Relaxed crystal structures

LiGaPo2 (P-4m2), relaxed in r2SCAN+rVV10:
{"group": "P-4m2", "cell": {"a": 4.393, "c": 6.624}, "sites": [["Li", "1a", 0, 0, 0], ["Ga", "1c", 0.5, 0.5, 0.5], ["Po", "2g", 0, 0.5, 0.2532]]}

LiGaPo2 (Pna21), relaxed in r2SCAN+rVV10:
{"group": "Pna2_1", "cell": {"a": 7.686, "b": 9.168, "c": 7.379}, "sites": [["Ga", "4a", 0.0745, 0.126, 0], ["Li", "4a", 0.4059, 0.1191, 0.4978], ["Po", "4a", 0.4095, 0.1309, 0.8793], ["Po", "4a", 0.0649, 0.1239, 0.3695]]}

LiAlPo2 (P-4m2), relaxed in r2SCAN+rVV10:
{"group": "P-4m2", "cell": {"a": 4.384, "c": 6.682}, "sites": [["Li", "1a", 0, 0, 0], ["Al", "1c", 0.5, 0.5, 0.5], ["Po", "2g", 0, 0.5, 0.2551]]}
